Relaxed surfaces of Ti17O32 (C2/m)

Miller indices refer to the conventional cell with roughly a = 10.1 Å, b = 3.8 Å, c = 28.9 Å, beta = 96.0°. A slab's termination, or an adsorbate's site, needn't be the most stable one. Unless it was free, the lattice is the bulk crystal's, which may come from another functional.

A (101) slab (96 O and 51 Ti atoms, net moment 4.9 μB), relaxed in r2SCAN with the first 49 atoms held:
147
Lattice="3.7745 0 0 0 32.1595 0 0 0 27.7711" pbc="T T F"
O 1.887 12.244 11.908
O 1.887 15.971 12.218
Ti 0 12.153 12.364
O 1.887 27.894 12.415
O 1.887 19.797 12.454
Ti 1.887 26.009 12.515
O 1.887 31.75 12.541
O 0 10.157 12.551
Ti 0 15.962 12.598
O 1.887 3.401 12.75
Ti 0 19.756 12.828
O 1.887 23.854 12.752
Ti 1.887 29.825 12.785
O 0 14.02 12.864
O 0 25.727 12.861
Ti 1.887 1.46 13.016
O 1.887 7.264 13.062
O 0 17.831 13.073
Ti 0 23.572 13.098
Ti 1.887 5.268 13.25
O 0 21.687 13.199
O 0 29.783 13.159
O 0 1.45 13.395
O 0 5.177 13.705
O 0 11.971 14.308
Ti 0 10.15 14.425
O 0 15.844 14.569
O 1.887 25.889 14.59
O 1.887 9.709 14.79
Ti 0 13.998 14.807
O 0 19.683 14.78
O 1.887 29.766 14.771
O 1.887 1.461 15
Ti 0 17.794 15.038
Ti 0 25.842 15.028
O 0 7.658 15.086
Ti 1.887 7.658 15.086
Ti 0 21.633 15.143
O 0 23.738 15.086
Ti 0 29.682 15.133
O 1.887 13.855 15.172
Ti 0 1.318 15.364
O 1.887 5.607 15.381
O 1.887 17.709 15.401
O 0 27.793 15.391
O 1.887 21.586 15.581
O 0 31.631 15.603
Ti 0 5.166 15.747
O 0 3.345 15.863
O 0 14.205 7.387
O 0 18.08 7.606
O 0 30.197 7.718
O 0 1.697 7.769
Ti 1.887 14.151 7.834
O 0 21.988 7.818
O 0 5.25 7.895
O 1.887 12.243 8.094
Ti 1.887 18.061 8.082
O 0 26.222 8.096
Ti 0 28.485 8.199
O 1.887 16.091 8.314
Ti 1.887 21.926 8.283
O 1.887 27.993 8.261
Ti 0 32.104 8.305
Ti 0 3.484 8.469
O 1.887 19.988 8.497
O 0 8.715 8.615
O 1.887 23.946 8.61
Ti 1.887 25.876 8.592
O 1.887 31.985 8.609
O 1.887 3.443 8.838
Ti 0 6.866 8.84
O 1.887 6.819 9.233
Ti 1.887 12.182 9.846
O 1.887 14.024 9.772
O 1.887 17.966 9.967
O 0 28.177 10.098
O 0 11.578 10.226
Ti 1.887 16.054 10.213
O 1.887 21.86 10.154
O 0 31.97 10.189
Ti 0 9.436 10.299
O 0 3.606 10.386
Ti 1.887 19.908 10.438
Ti 1.887 23.792 10.522
O 1.887 25.921 10.526
Ti 1.887 27.994 10.496
O 1.887 9.437 10.612
O 0 15.956 10.608
Ti 1.887 31.849 10.601
Ti 1.887 3.513 10.826
O 0 7.427 10.808
O 0 19.86 10.831
O 1.887 29.953 10.833
O 0 23.742 10.996
O 1.887 1.603 11.069
Ti 1.887 7.401 11.222
O 1.887 5.416 11.386
O 0 10.061 16.499
O 0 13.82 16.784
Ti 1.887 9.952 16.984
O 0 17.681 17.016
O 0 25.817 16.975
O 1.887 7.914 17.101
Ti 0 23.921 17.091
O 0 29.647 17.073
Ti 1.887 13.799 17.194
O 0 1.26 17.327
O 0 21.799 17.295
Ti 0 27.733 17.337
Ti 1.887 17.639 17.411
O 1.887 11.853 17.469
O 1.887 23.658 17.525
Ti 0 31.509 17.564
O 0 5.215 17.672
O 1.887 15.701 17.674
Ti 1.887 21.473 17.696
Ti 0 3.158 17.798
O 1.887 19.593 17.827
O 1.887 27.697 17.761
O 1.887 31.408 17.987
O 1.887 3.065 18.255
Ti 1.887 7.86 18.906
O 1.887 9.74 18.916
O 1.887 13.684 19.142
O 0 24.22 19.185
Ti 1.887 11.779 19.334
O 1.887 17.576 19.324
O 0 27.965 19.313
O 0 7.586 19.381
Ti 0 5.609 19.46
O 1.887 21.451 19.472
Ti 1.887 24.565 19.492
Ti 1.887 15.64 19.559
O 0 31.491 19.555
Ti 1.887 27.903 19.681
O 1.887 5.879 19.813
O 0 11.676 19.805
Ti 1.887 19.545 19.755
Ti 1.887 31.35 19.881
O 0 15.595 20.035
O 0 3.568 20.092
Ti 1.887 2.752 20.164
O 0 19.491 20.218
O 1.887 26.213 20.349
O 1.887 29.653 20.477
O 1.887 1.048 20.593

A (001) slab (64 O and 34 Ti atoms, net moment 3.9 μB), relaxed in r2SCAN:
98
Lattice="3.7745 0 0 0 10.0417 0 0 0 43.8952" pbc="T T F"
O 1.887 8.642 7.385
Ti 0 8.175 7.661
O 1.887 1.479 8.538
O 0 6.515 8.533
O 0 9.379 9.244
Ti 1.887 9.863 9.234
O 1.887 4.426 9.251
Ti 0 4.86 9.489
O 0 2.972 10.012
Ti 1.887 2.535 10.082
O 1.887 7.933 10.17
Ti 0 7.576 10.395
O 1.887 0.732 10.891
O 0 5.744 11.055
O 1.887 2.939 12.084
O 0 7.963 12.25
Ti 1.887 1.144 12.826
O 0 0.769 12.956
O 1.887 5.824 13.094
Ti 0 6.194 13.084
O 0 4.311 13.647
Ti 1.887 3.942 13.724
O 1.887 9.397 13.708
Ti 0 9.068 13.876
O 1.887 2.159 14.486
O 0 7.212 14.624
O 1.887 4.355 15.696
O 0 9.402 15.768
Ti 1.887 2.533 16.397
O 0 2.192 16.543
Ti 0 7.605 16.565
O 1.887 7.233 16.658
O 0 5.738 17.24
O 1.887 0.757 17.278
Ti 1.887 5.373 17.29
Ti 0 0.405 17.404
O 1.887 3.576 18.089
O 0 8.634 18.161
O 0 0.86 19.314
O 1.887 5.797 19.3
Ti 1.887 3.998 19.926
O 0 3.63 20.144
Ti 0 9.109 20.073
O 1.887 8.669 20.219
Ti 1.887 6.73 20.934
Ti 0 1.743 20.985
O 1.887 2.215 21.077
O 0 7.171 21.061
O 0 0 21.948
O 1.887 5.021 21.948
O 0 2.871 22.835
O 1.887 7.826 22.818
Ti 0 8.298 22.91
Ti 1.887 3.311 22.962
O 1.887 1.373 23.676
Ti 0 0.932 23.823
O 0 6.412 23.751
Ti 1.887 6.044 23.969
O 1.887 4.244 24.596
O 0 9.182 24.581
O 0 1.408 25.734
O 1.887 6.466 25.806
Ti 0 9.637 26.492
Ti 1.887 4.669 26.605
O 1.887 9.285 26.617
O 0 4.303 26.655
O 1.887 2.809 27.237
Ti 0 2.436 27.33
O 0 7.85 27.352
Ti 1.887 7.509 27.498
O 0 0.64 28.127
O 1.887 5.687 28.199
O 0 2.83 29.272
O 1.887 7.883 29.409
Ti 0 0.974 30.019
O 1.887 0.644 30.187
O 0 5.73 30.249
Ti 1.887 6.099 30.171
Ti 0 3.848 30.811
O 1.887 4.218 30.801
O 0 9.272 30.939
Ti 1.887 8.898 31.069
O 0 2.079 31.645
O 1.887 7.103 31.811
O 0 4.298 32.84
O 1.887 9.309 33.004
Ti 0 2.465 33.5
O 1.887 2.109 33.725
Ti 1.887 7.506 33.813
O 0 7.069 33.883
Ti 0 5.182 34.406
O 1.887 5.616 34.645
Ti 1.887 0.178 34.662
O 0 0.662 34.652
O 0 3.527 35.363
O 1.887 8.563 35.357
Ti 0 1.866 36.234
O 1.887 1.4 36.511

A (201) slab (96 O and 51 Ti atoms, net moment 6.1 μB), relaxed in r2SCAN with the first 54 atoms held:
147
Lattice="3.7745 0 0 1.8873 30.3977 0 0 0 28.8609" pbc="T T F"
O 3.775 15.192 11.703
Ti 1.887 0.674 11.8
O 1.887 2.657 11.866
O 3.775 29 12.172
O 3.775 24.944 12.478
Ti 3.775 26.928 12.545
O 1.887 12.409 12.642
O 3.775 21.117 12.845
O 1.887 8.542 12.912
Ti 3.775 23.116 13.017
O 1.887 26.947 12.985
Ti 1.887 10.464 13.126
O 3.775 17.249 13.168
O 1.887 4.743 13.277
Ti 3.775 19.328 13.357
O 1.887 23.087 13.388
Ti 1.887 6.663 13.466
O 3.775 10.442 13.591
Ti 3.775 15.466 13.556
O 1.887 0.912 13.73
O 1.887 19.241 13.739
Ti 1.887 2.877 13.807
O 3.775 6.71 13.843
O 1.887 15.085 13.984
Ti 3.775 29.461 14.112
O 3.775 2.892 14.183
O 1.887 29.234 14.497
Ti 1.887 13.102 14.583
O 3.775 13.102 14.583
O 3.775 27.367 14.67
O 3.775 23.311 14.983
Ti 1.887 27.139 15.055
O 1.887 11.118 15.183
O 3.775 19.493 15.324
O 1.887 6.962 15.428
Ti 1.887 23.326 15.359
O 1.887 25.291 15.436
Ti 3.775 10.737 15.611
O 3.775 15.762 15.576
Ti 1.887 19.54 15.701
O 1.887 3.116 15.779
Ti 3.775 6.875 15.809
O 1.887 21.46 15.89
O 3.775 8.954 15.999
Ti 1.887 15.739 16.04
Ti 3.775 3.087 16.15
O 3.775 29.654 16.182
O 3.775 5.086 16.322
O 1.887 17.661 16.255
O 1.887 13.794 16.525
Ti 1.887 29.673 16.622
O 3.775 1.259 16.689
O 1.887 27.601 16.994
O 1.887 23.546 17.3
O 1.887 26.186 7.504
O 1.887 29.93 7.673
O 1.887 22.528 7.814
O 3.775 9.679 7.88
O 3.775 13.277 8.003
Ti 1.887 28.125 8.037
O 1.887 18.856 8.194
Ti 1.887 24.546 8.22
O 3.775 6.089 8.288
O 3.775 28.039 8.303
Ti 3.775 11.435 8.509
Ti 1.887 20.927 8.56
O 3.775 24.41 8.576
O 3.775 2.423 8.681
Ti 3.775 7.976 8.678
Ti 1.887 17.237 8.831
O 1.887 11.444 8.887
O 3.775 20.74 8.905
Ti 3.775 4.401 9.028
O 1.887 8.004 9.028
Ti 3.775 0.712 9.146
O 3.775 16.308 9.071
O 1.887 4.329 9.354
Ti 3.775 14.263 9.531
O 1.887 0.254 9.658
O 1.887 14.122 9.949
O 1.887 28.572 9.907
O 1.887 24.772 10.115
Ti 3.775 28.56 10.282
O 3.775 12.309 10.361
O 1.887 21.022 10.464
Ti 3.775 24.718 10.535
O 3.775 8.356 10.552
O 3.775 26.682 10.664
Ti 1.887 12.219 10.816
O 1.887 17.219 10.768
O 3.775 4.555 10.915
Ti 3.775 20.921 10.877
Ti 1.887 8.326 10.996
O 3.775 22.882 11.08
O 1.887 10.325 11.235
Ti 3.775 17.067 11.201
O 3.775 0.665 11.287
Ti 1.887 4.505 11.342
O 3.775 19.081 11.412
O 1.887 6.489 11.512
Ti 1.887 25.555 17.346
O 3.775 10.986 17.467
O 3.775 7.131 17.743
O 1.887 19.704 17.653
Ti 1.887 21.688 17.809
O 3.775 25.479 17.799
O 1.887 15.875 17.929
Ti 3.775 9.128 17.956
O 3.775 3.344 18.073
Ti 1.887 17.867 18.169
O 3.775 21.612 18.23
Ti 3.775 5.282 18.27
O 1.887 8.989 18.429
Ti 1.887 13.981 18.351
O 1.887 29.9 18.538
Ti 3.775 1.486 18.616
O 3.775 17.825 18.616
O 1.887 5.239 18.71
O 3.775 13.902 18.808
O 1.887 1.508 19.041
Ti 1.887 28 19.005
O 1.887 12.07 19.217
O 3.775 27.841 19.472
Ti 3.775 11.958 19.627
O 1.887 25.902 19.591
Ti 3.775 25.319 19.729
O 1.887 21.799 19.807
O 3.775 9.935 20.111
O 1.887 18.166 20.139
Ti 3.775 21.705 20.114
O 3.775 5.59 20.24
O 1.887 14.759 20.28
Ti 1.887 9.067 20.351
O 3.775 23.694 20.406
O 3.775 2.059 20.519
Ti 3.775 18.176 20.495
Ti 1.887 5.505 20.587
Ti 3.775 14.753 20.663
Ti 1.887 2.07 20.892
O 3.775 20.058 20.903
O 1.887 7.442 21.032
O 1.887 28.678 21.02
Ti 3.775 29.165 21.118
O 3.775 12.931 21.174
O 3.775 16.506 21.32
O 1.887 3.909 21.427
O 1.887 0.497 21.799

A (111) slab (96 O and 51 Ti atoms, net moment 8.1 μB), relaxed in r2SCAN with the first 57 atoms held:
147
Lattice="5.3638 0 0 1.8961 29.5783 0 0 0 25.2422" pbc="T T F"
O 1.936 14.427 10.837
O 6.67 25.565 10.83
O 2.674 29.197 10.761
O 5.351 21.937 10.917
O 5.996 10.475 10.983
Ti 2.992 16.206 10.95
O 3.309 3.216 11.14
O 4.678 6.847 11.071
O 4.048 17.986 11.063
Ti 2.318 9.755 11.742
Ti 3.614 13.343 11.653
O 4.557 15.11 11.724
O 4.073 0.678 11.843
Ti 1.024 6.181 11.83
O 3.306 11.444 11.844
Ti 5.12 2.574 11.934
O 1.988 7.863 11.924
O 0.581 4.271 11.972
O 3.328 22.812 12.047
O 4.63 26.417 11.957
O 2.129 19.272 12.166
O 5.338 12.805 12.397
Ti 6.152 14.437 12.441
O 4.039 9.148 12.496
O 2.712 5.541 12.577
Ti 4.966 10.759 12.588
O 1.38 1.7 12.694
Ti 2.255 3.615 12.716
Ti 3.673 7.185 12.676
O 2.328 16.49 12.694
Ti 6.347 25.795 12.712
Ti 2.401 29.364 12.672
Ti 5.053 22.22 12.801
O 1.944 27.438 12.811
Ti 3.868 18.542 12.947
O 5.98 23.831 12.892
O 4.681 20.174 12.991
O 2.527 13.707 13.222
O 1.327 10.167 13.341
O 5.39 6.562 13.431
O 4.074 28.708 13.416
Ti 3.003 0.827 13.454
O 4.051 2.723 13.545
O 6.714 21.535 13.544
O 2.668 25.116 13.464
Ti 2.338 23.225 13.646
Ti 3.631 26.798 13.558
O 5.463 17.869 13.664
Ti 6.405 19.636 13.735
O 4.814 0.185 14.248
O 5.971 14.993 14.325
O 5.342 26.132 14.317
Ti 1.664 16.773 14.438
O 4.023 22.504 14.405
O 4.668 11.042 14.471
O 3.35 7.414 14.558
O 2.72 18.552 14.551
O 3.62 13.745 7.359
O 2.065 9.776 7.484
O 0.733 6.193 7.584
O 4.774 2.736 7.677
Ti 4.57 15.53 7.705
O 5.36 17.173 7.786
O 4.685 10.804 8.047
O 6.013 14.346 8.028
O 3.366 7.241 8.198
O 0.385 0.17 8.28
O 2.048 3.616 8.35
Ti 3.547 9.191 8.296
Ti 4.905 12.667 8.289
Ti 0.858 2.058 8.379
Ti 2.22 5.661 8.387
O 6.019 25.824 8.47
O 4.716 22.246 8.565
O 3.577 18.912 8.828
O 1.341 12.14 8.871
Ti 2.311 13.871 8.868
O 5.388 8.561 8.962
Ti 1.009 10.213 8.986
O 2.769 1.031 9.102
O 4.074 4.975 9.092
Ti 5.04 6.701 9.101
O 3.302 15.667 9.074
O 3.274 26.911 9.118
Ti 3.677 3.215 9.227
O 6.175 19.756 9.192
O 1.965 23.305 9.158
Ti 5.198 18.186 9.273
Ti 2.144 25.248 9.28
Ti 3.592 28.805 9.261
Ti 6.231 21.71 9.37
O 2.721 9.566 9.845
O 3.961 13.005 9.788
O 5.356 28.193 9.808
Ti 4.4 0.223 9.888
O 1.415 6 9.942
O 3.973 24.604 9.925
O 5.339 2.179 10.024
Ti 4.93 26.188 9.975
O 2.65 21.086 10.112
Ti 3.635 22.644 10.051
O 1.463 17.485 10.198
Ti 2.433 19.118 10.215
O 1.963 3.841 14.599
Ti 2.221 13.871 15.239
O 3.194 15.553 15.235
O 2.681 1.195 15.328
O 1.949 11.93 15.342
Ti 5.063 6.759 15.44
Ti 0.994 10.324 15.362
O 3.232 26.989 15.439
Ti 3.734 3.074 15.51
O 0.666 8.369 15.475
O 1.877 23.418 15.521
O 4.665 4.769 15.605
O 6.042 19.829 15.66
Ti 3.774 11.308 16.003
Ti 4.879 14.863 15.958
Ti 1.063 4.192 16.099
Ti 2.494 7.748 16.095
O 3.882 13.246 16.119
Ti 4.486 0.307 16.177
O 2.675 9.684 16.21
O 3.242 20.816 16.226
O 5.375 2.304 16.287
O 1.382 6.071 16.271
O 1.345 17.263 16.261
Ti 4.994 26.356 16.322
O 5.946 27.985 16.33
Ti 3.606 22.799 16.4
O 4.585 24.4 16.423
Ti 2.33 18.792 16.464
O 1.113 14.226 16.641
O 5.268 10.729 16.828
O 3.979 7.157 16.921
Ti 4.792 20.25 16.917
Ti 1.872 1.308 16.998
Ti 2.401 27.318 16.982
O 2.388 3.228 17.057
Ti 6.385 23.74 17.062
O 2.63 29.313 17.094
O 6.632 25.688 17.184
O 5.215 22.11 17.331
O 3.898 18.787 17.531
O 3.363 0.717 17.705
O 3.901 26.768 17.8
O 2.502 23.115 17.88

A (10-5) slab (128 O and 68 Ti atoms, net moment 10.5 μB), relaxed in r2SCAN with the first 80 atoms held:
196
Lattice="3.7745 0 0 0 55.1294 0 0 0 25.3289" pbc="T T F"
O 0 31.86 10.748
O 0 47.054 10.705
Ti 1.887 4.053 10.771
Ti 0 17.826 10.761
Ti 0 29.703 10.817
Ti 1.887 47.43 10.762
O 0 4.482 10.872
O 1.887 6.217 10.928
O 0 19.772 11.044
O 1.887 30.144 10.965
O 1.887 49.371 11.125
Ti 1.887 32.168 11.231
O 1.887 38.139 11.197
Ti 0 6.526 11.251
O 0 8.518 11.335
O 0 36.083 11.335
Ti 1.887 36.083 11.335
Ti 0 10.51 11.419
Ti 1.887 39.997 11.439
O 1.887 22.795 11.545
O 1.887 34.026 11.473
O 0 52.394 11.626
O 1.887 10.819 11.742
O 1.887 42.022 11.705
O 0 12.554 11.798
Ti 1.887 12.983 11.899
Ti 1.887 24.736 11.908
O 0 40.305 11.922
Ti 0 42.462 11.853
Ti 0 54.339 11.908
O 0 25.111 11.965
O 1.887 54.688 12.037
O 1.887 14.906 12.195
O 1.887 26.704 12.155
O 0 1.155 12.256
Ti 1.887 1.521 12.344
Ti 0 27.048 12.342
O 0 44.369 12.276
O 0 28.974 12.608
O 1.887 3.449 12.661
O 0 17.846 12.668
O 1.887 47.451 12.721
Ti 0 19.774 12.985
Ti 1.887 49.376 12.986
O 0 6.389 13.134
O 1.887 20.14 13.073
O 1.887 32.056 13.052
O 0 49.72 13.174
O 0 21.736 13.291
Ti 0 8.312 13.43
Ti 1.887 22.085 13.42
O 1.887 36.119 13.407
O 1.887 51.313 13.364
Ti 0 51.689 13.421
O 1.887 8.741 13.531
Ti 1.887 33.962 13.476
O 0 10.476 13.586
O 0 34.403 13.624
O 1.887 24.031 13.703
O 0 53.63 13.784
Ti 1.887 10.785 13.91
Ti 0 36.427 13.89
O 0 42.398 13.856
O 1.887 12.777 13.994
Ti 0 40.342 13.994
O 1.887 40.342 13.994
Ti 1.887 14.769 14.078
O 0 38.285 14.132
Ti 0 44.256 14.098
O 0 27.054 14.203
O 1.887 1.523 14.284
O 0 15.078 14.401
O 0 46.281 14.364
O 1.887 16.813 14.457
Ti 1.887 46.721 14.512
Ti 1.887 3.469 14.567
Ti 0 17.242 14.558
Ti 0 28.995 14.567
O 1.887 29.37 14.624
O 1.887 44.564 14.581
O 0 9.477 7.198
O 1.887 39.03 7.373
O 1.887 11.639 7.489
O 0 41.198 7.593
Ti 0 11.274 7.742
O 0 13.27 7.768
O 1.887 23.7 7.811
Ti 1.887 40.791 7.818
O 1.887 42.849 7.764
O 0 53.24 7.849
O 1.887 0.344 8.009
O 0 25.94 8.049
O 0 2.006 8.19
Ti 1.887 13.592 8.206
O 1.887 27.597 8.203
Ti 0 43.176 8.199
Ti 1.887 25.418 8.289
Ti 0 54.974 8.282
O 1.887 15.383 8.377
O 0 44.986 8.42
Ti 1.887 2.278 8.583
Ti 0 27.919 8.615
O 1.887 4.229 8.717
O 0 34.038 8.702
Ti 0 8.684 8.784
O 0 29.78 8.841
Ti 0 32.107 8.805
Ti 1.887 6.156 8.938
O 0 6.599 8.931
O 1.887 8.233 8.874
O 0 18.583 8.949
O 1.887 32.043 8.94
O 0 37.73 8.931
O 1.887 20.822 9.031
Ti 1.887 38.203 9.02
O 1.887 48.207 8.997
O 0 50.422 9.112
Ti 0 20.308 9.304
O 1.887 36.157 9.272
Ti 0 35.685 9.352
Ti 1.887 49.932 9.376
O 0 10.534 9.457
O 0 22.411 9.481
Ti 1.887 22.78 9.492
Ti 0 52.373 9.538
O 1.887 40.152 9.576
O 1.887 52.013 9.552
O 1.887 13.499 10.004
O 1.887 24.824 9.981
O 0 43.096 10.004
O 0 54.417 9.997
Ti 1.887 15.572 10.214
Ti 0 45.147 10.239
O 1.887 2.132 10.416
O 0 15.869 10.4
O 0 27.778 10.422
O 1.887 45.457 10.468
O 1.887 17.459 10.659
O 0 3.836 14.67
O 1.887 5.427 14.928
O 0 19.163 14.913
O 0 30.967 14.861
O 1.887 48.647 14.907
Ti 0 5.723 15.115
Ti 1.887 31.278 15.089
O 0 7.796 15.325
O 1.887 22.008 15.332
O 1.887 33.328 15.325
O 0 51.601 15.348
Ti 1.887 24.051 15.791
O 0 24.411 15.777
O 0 36.273 15.753
Ti 0 53.644 15.837
O 1.887 54.013 15.848
O 1.887 10.761 15.872
Ti 1.887 0.988 16.025
Ti 0 26.492 15.953
Ti 1.887 40.739 15.977
O 0 40.267 16.057
O 1.887 26.002 16.217
O 0 0.473 16.297
O 0 28.218 16.331
Ti 0 38.222 16.309
O 1.887 2.712 16.38
O 1.887 14.696 16.398
Ti 0 15.139 16.391
O 1.887 38.694 16.397
O 0 44.381 16.389
Ti 1.887 12.611 16.544
O 0 13.063 16.455
Ti 1.887 44.317 16.524
O 1.887 46.645 16.488
O 0 17.066 16.612
O 1.887 42.386 16.627
Ti 0 19.018 16.746
Ti 1.887 48.505 16.714
O 1.887 31.439 16.909
O 0 5.912 16.952
Ti 1.887 21.45 17.046
Ti 0 51.007 17.04
Ti 0 7.703 17.123
O 1.887 19.289 17.139
Ti 1.887 33.248 17.13
O 0 48.827 17.126
O 0 20.951 17.32
O 1.887 50.485 17.28
O 1.887 23.184 17.48
Ti 0 35.633 17.511
O 0 52.724 17.518
O 1.887 8.025 17.561
Ti 1.887 10.021 17.587
O 0 33.576 17.565
O 1.887 35.227 17.736
O 0 9.656 17.84
O 0 37.395 17.956
O 1.887 11.818 18.13
